Relaxed crystal structures

ZrB (Cmcm), relaxed in PBEsol:
{"group": "Cmcm", "cell": {"a": 3.513, "b": 9.33, "c": 3.215}, "sites": [["Zr", "4c", 0, 0.1418, 0.25], ["B", "4c", 0, 0.4486, 0.25]]}
